Relaxed structures: P-3m1 La2O2S(0001) on I4/mmm Th2N2Te(101)

4 cells of La2O2S(0001) on 2 of Th2N2Te(101), with [11-20] along [010]; the film is strained by +1.3% and −2.1% in the plane and +0.4% along its normal. The learned potential PET-MAD placed the film on the substrate, for up to three pairs of terminations. DFT then relaxed up to 6 Å on each side of the interface, with the rest of the substrate held and the rest of the film rigid, and the same atoms of each slab alone.

The interface (24 La, 20 N, 24 O, 12 S, 10 Te and 20 Th atoms), relaxed in r2SCAN+rVV10:
110
Lattice="4.0962 0 0 0 13.7121 0 0 0 53.76" pbc="T T F"
Th 4.093 0.303 7.379
Th 2.045 7.159 7.379
N 2.046 1.239 7.462
N 4.094 8.095 7.462
Te 0.002 4.671 8.438
Te 2.05 11.527 8.438
N 4.095 1.004 9.425
N 2.046 7.86 9.425
Th 2.042 2.127 9.649
Th 4.091 8.983 9.649
Th 2.045 6.23 11.143
Th 4.093 13.086 11.143
N 2.047 0.517 11.395
N 4.095 7.373 11.395
Te 0 3.671 12.367
Te 2.048 10.527 12.367
N 2.048 6.793 13.345
N 0 13.649 13.345
Th 2.048 1.025 13.685
Th 0 7.881 13.685
Th 2.048 5.093 14.959
Th 0 11.949 14.959
N 0 6.181 15.299
N 2.048 13.037 15.299
Te 0 2.447 16.277
Te 2.048 9.303 16.277
N 2.048 5.569 17.254
N 0 12.425 17.254
Th 0 6.658 17.595
Th 2.048 13.514 17.595
Th 2.048 3.869 18.868
Th 0 10.725 18.868
N 0 4.958 19.208
N 2.048 11.814 19.208
Te 0 1.224 20.186
Te 2.048 8.08 20.186
N 2.031 4.366 21.154
N 0.017 11.22 21.154
Th 4.075 5.468 21.467
Th 2.069 12.322 21.467
Th 2.007 2.691 22.823
Th 0.041 9.544 22.826
N 4.057 3.787 23.075
N 2.087 10.641 23.076
Te 3.99 0.157 24.172
Te 2.151 7.013 24.176
N 1.958 3.315 25.107
N 0.091 10.168 25.109
Th 4.086 4.42 25.297
Th 2.057 11.276 25.297
La 1.765 1.692 26.954
La 0.285 8.555 26.97
O 3.867 2.926 27.103
O 2.282 9.792 27.112
O 0.594 5.971 27.188
O 1.437 12.823 27.182
La 2.772 5.256 28.334
La 3.342 12.109 28.337
S 3.089 0.685 29.835
S 3.019 7.543 29.83
S 0.906 4.065 30.023
S 1.112 10.915 30.021
La 3.035 2.937 31.899
La 0.989 6.394 31.89
La 3.076 9.793 31.901
La 1.026 13.251 31.89
O 1.008 1.833 32.534
O 3.057 5.261 32.534
O 1.008 8.689 32.534
O 3.057 12.117 32.534
O 3.054 2.939 34.319
O 1.005 6.367 34.319
O 3.054 9.795 34.319
O 1.005 13.223 34.319
La 1.007 1.818 34.957
La 3.055 5.246 34.957
La 1.007 8.674 34.957
La 3.055 12.102 34.957
S 3.056 0.672 36.907
S 1.008 4.1 36.907
S 3.056 7.528 36.907
S 1.008 10.956 36.907
La 3.056 2.954 38.858
La 1.008 6.382 38.858
La 3.056 9.81 38.858
La 1.008 13.238 38.858
O 1.008 1.833 39.497
O 3.057 5.261 39.497
O 1.008 8.689 39.497
O 3.057 12.117 39.497
O 3.054 2.939 41.282
O 1.005 6.367 41.282
O 3.054 9.795 41.282
O 1.005 13.223 41.282
La 1.004 1.82 41.916
La 3.052 5.248 41.916
La 1.004 8.676 41.916
La 3.052 12.104 41.916
S 3.052 0.682 43.88
S 1.004 4.11 43.88
S 3.052 7.538 43.88
S 1.004 10.966 43.88
La 3.054 2.968 45.852
La 1.006 6.396 45.852
La 3.054 9.824 45.852
La 1.006 13.252 45.852
O 1.008 1.827 46.428
O 3.056 5.255 46.428
O 1.008 8.683 46.428
O 3.056 12.111 46.428

The strained slab of P-3m1 La2O2S(0001) alone (24 La, 24 O and 12 S atoms), relaxed in r2SCAN+rVV10:
60
Lattice="4.0962 0 0 0 13.7121 0 0 0 33.6" pbc="T T F"
O 3.054 2.951 7.303
O 1.005 6.379 7.303
O 3.054 9.807 7.302
O 1.006 13.235 7.303
La 1.005 1.815 7.882
La 3.054 5.243 7.882
La 1.006 8.671 7.882
La 3.054 12.099 7.882
S 3.055 0.674 9.834
S 1.006 4.102 9.834
S 3.054 7.53 9.834
S 1.006 10.958 9.834
La 3.054 2.963 11.783
La 1.006 6.391 11.783
La 3.054 9.819 11.783
La 1.006 13.248 11.784
O 1.008 1.845 12.425
O 3.056 5.273 12.425
O 1.008 8.701 12.425
O 3.056 12.129 12.425
O 3.053 2.951 14.21
O 1.005 6.379 14.21
O 3.053 9.807 14.21
O 1.005 13.235 14.21
La 1.007 1.829 14.848
La 3.055 5.258 14.848
La 1.007 8.685 14.848
La 3.055 12.114 14.848
S 3.055 0.684 16.799
S 1.007 4.112 16.799
S 3.055 7.54 16.799
S 1.007 10.968 16.799
La 3.056 2.966 18.749
La 1.008 6.394 18.749
La 3.056 9.822 18.749
La 1.008 13.25 18.749
O 1.008 1.845 19.388
O 3.056 5.273 19.388
O 1.008 8.701 19.388
O 3.056 12.129 19.388
O 3.053 2.951 21.173
O 1.005 6.379 21.173
O 3.053 9.807 21.173
O 1.005 13.235 21.173
La 1.004 1.832 21.808
La 3.052 5.26 21.808
La 1.004 8.688 21.808
La 3.052 12.116 21.808
S 3.051 0.694 23.771
S 1.003 4.122 23.771
S 3.051 7.55 23.771
S 1.003 10.978 23.771
La 3.053 2.979 25.743
La 1.005 6.407 25.743
La 3.053 9.835 25.743
La 1.005 13.264 25.743
O 1.008 1.839 26.319
O 3.056 5.267 26.319
O 1.008 8.695 26.319
O 3.056 12.123 26.319
